Relaxed structures from a DFT study of atomic Rh adsorbed on Rh(111)

They can include metastable forms and reference structures, such as a clean host or a free molecule. Learned potentials proposed many of the starting structures, and made any amorphous part.

A slab (Rh65), relaxed in rev-vdW-DF2 with the first 32 atoms held:
65
Lattice="10.7803 0 0 -5.3901 9.336 0 0 0 22.5" pbc="T T F"
Rh 0 1.556 6
Rh 2.695 1.556 6
Rh 5.39 1.556 6
Rh 8.085 1.556 6
Rh -1.347 3.89 6
Rh 1.347 3.89 6
Rh 4.043 3.89 6
Rh 6.738 3.89 6
Rh -2.695 6.224 6
Rh 0 6.224 6
Rh 2.695 6.224 6
Rh 5.39 6.224 6
Rh -4.043 8.558 6
Rh -1.348 8.558 6
Rh 1.348 8.558 6
Rh 4.043 8.558 6
Rh 1.347 0.778 8.2
Rh 4.043 0.778 8.2
Rh 6.738 0.778 8.2
Rh 9.433 0.778 8.2
Rh 0 3.112 8.2
Rh 2.695 3.112 8.2
Rh 5.39 3.112 8.2
Rh 8.085 3.112 8.2
Rh -1.347 5.446 8.2
Rh 1.347 5.446 8.2
Rh 4.043 5.446 8.2
Rh 6.738 5.446 8.2
Rh -2.695 7.78 8.2
Rh 0 7.78 8.2
Rh 2.695 7.78 8.2
Rh 5.39 7.78 8.2
Rh 2.692 0.002 10.362
Rh 5.384 0.004 10.368
Rh 8.08 0.008 10.366
Rh 10.776 0.002 10.369
Rh 1.345 2.335 10.362
Rh 4.039 2.335 10.363
Rh 6.74 2.343 10.379
Rh 9.427 2.342 10.371
Rh -0.01 4.669 10.37
Rh 2.691 4.67 10.369
Rh 5.393 4.672 10.372
Rh 8.081 4.671 10.371
Rh -1.354 6.996 10.379
Rh 1.338 7.002 10.367
Rh 4.043 7.002 10.366
Rh 6.736 6.997 10.372
Rh 0 1.546 12.536
Rh 2.693 1.559 12.532
Rh 5.38 1.554 12.536
Rh 8.083 1.556 12.547
Rh 1.357 3.897 12.536
Rh 4.028 3.894 12.533
Rh 0.001 6.227 12.546
Rh 2.686 6.233 12.534
Rh 5.373 6.235 12.545
Rh -4.052 8.57 12.533
Rh -1.351 8.569 12.536
Rh 1.345 8.561 12.533
Rh 4.032 8.564 12.533
Rh -1.268 3.844 12.569
Rh 6.661 3.858 12.57
Rh -2.705 6.308 12.57
Rh -2.685 4.662 14.405

A slab (Rh65), relaxed in rev-vdW-DF2 with the first 32 atoms held:
65
Lattice="10.7803 0 0 -5.3901 9.336 0 0 0 22.5" pbc="T T F"
Rh 0 1.556 6
Rh 2.695 1.556 6
Rh 5.39 1.556 6
Rh 8.085 1.556 6
Rh -1.347 3.89 6
Rh 1.347 3.89 6
Rh 4.043 3.89 6
Rh 6.738 3.89 6
Rh -2.695 6.224 6
Rh 0 6.224 6
Rh 2.695 6.224 6
Rh 5.39 6.224 6
Rh -4.043 8.558 6
Rh -1.348 8.558 6
Rh 1.348 8.558 6
Rh 4.043 8.558 6
Rh 1.347 0.778 8.2
Rh 4.043 0.778 8.2
Rh 6.738 0.778 8.2
Rh 9.433 0.778 8.2
Rh 0 3.112 8.2
Rh 2.695 3.112 8.2
Rh 5.39 3.112 8.2
Rh 8.085 3.112 8.2
Rh -1.347 5.446 8.2
Rh 1.347 5.446 8.2
Rh 4.043 5.446 8.2
Rh 6.738 5.446 8.2
Rh -2.695 7.78 8.2
Rh 0 7.78 8.2
Rh 2.695 7.78 8.2
Rh 5.39 7.78 8.2
Rh -0.001 0 10.366
Rh 8.074 0.001 10.367
Rh -1.354 2.343 10.367
Rh 1.342 2.337 10.369
Rh 4.038 2.337 10.363
Rh 6.73 2.338 10.368
Rh -2.694 4.678 10.379
Rh -0.008 4.677 10.37
Rh 2.691 4.67 10.362
Rh 5.386 4.67 10.363
Rh -4.041 7.007 10.372
Rh -1.354 7.006 10.371
Rh 1.336 7.004 10.37
Rh 4.037 7.005 10.369
Rh -2.698 9.332 10.372
Rh -0.008 9.33 10.379
Rh -0.014 1.562 12.533
Rh 2.683 1.568 12.532
Rh 5.385 1.567 12.535
Rh 8.081 1.559 12.532
Rh -1.351 3.89 12.546
Rh 1.345 3.881 12.535
Rh 4.038 3.893 12.532
Rh 6.725 3.889 12.535
Rh 2.702 6.231 12.535
Rh 5.373 6.228 12.533
Rh -4.061 8.569 12.544
Rh 1.346 8.561 12.546
Rh 4.031 8.567 12.533
Rh -2.774 6.193 12.569
Rh 0.078 6.179 12.567
Rh -1.36 8.643 12.569
Rh -1.338 6.997 14.403

A slab (Rh65), relaxed in rev-vdW-DF2 with the first 32 atoms held:
65
Lattice="10.7803 0 0 -5.3901 9.336 0 0 0 22.5" pbc="T T F"
Rh 0 1.556 6
Rh 2.695 1.556 6
Rh 5.39 1.556 6
Rh 8.085 1.556 6
Rh -1.347 3.89 6
Rh 1.347 3.89 6
Rh 4.043 3.89 6
Rh 6.738 3.89 6
Rh -2.695 6.224 6
Rh 0 6.224 6
Rh 2.695 6.224 6
Rh 5.39 6.224 6
Rh -4.043 8.558 6
Rh -1.348 8.558 6
Rh 1.348 8.558 6
Rh 4.043 8.558 6
Rh 1.347 0.778 8.2
Rh 4.043 0.778 8.2
Rh 6.738 0.778 8.2
Rh 9.433 0.778 8.2
Rh 0 3.112 8.2
Rh 2.695 3.112 8.2
Rh 5.39 3.112 8.2
Rh 8.085 3.112 8.2
Rh -1.347 5.446 8.2
Rh 1.347 5.446 8.2
Rh 4.043 5.446 8.2
Rh 6.738 5.446 8.2
Rh -2.695 7.78 8.2
Rh 0 7.78 8.2
Rh 2.695 7.78 8.2
Rh 5.39 7.78 8.2
Rh 2.695 0.001 10.367
Rh 5.381 0.002 10.371
Rh 8.078 0.004 10.362
Rh 10.775 0.004 10.364
Rh -1.351 2.343 10.37
Rh 1.344 2.34 10.369
Rh 4.037 2.337 10.365
Rh 6.732 2.341 10.371
Rh -2.697 4.675 10.368
Rh -0.007 4.672 10.366
Rh 2.688 4.668 10.369
Rh 5.389 4.668 10.367
Rh -4.044 7.003 10.369
Rh -1.354 7 10.368
Rh 1.338 7.001 10.37
Rh 4.037 7.004 10.363
Rh -0.011 1.558 12.531
Rh 2.689 1.559 12.532
Rh 5.384 1.56 12.535
Rh 8.083 1.561 12.53
Rh 1.35 3.889 12.548
Rh 4.037 3.893 12.532
Rh 6.721 3.892 12.546
Rh 2.688 6.232 12.531
Rh 5.382 6.231 12.53
Rh -4.053 8.562 12.53
Rh -1.358 8.571 12.546
Rh 1.342 8.557 12.53
Rh 4.032 8.564 12.528
Rh -1.35 3.857 12.578
Rh 0.028 6.243 12.579
Rh -2.745 6.253 12.587
Rh -1.365 5.457 14.474
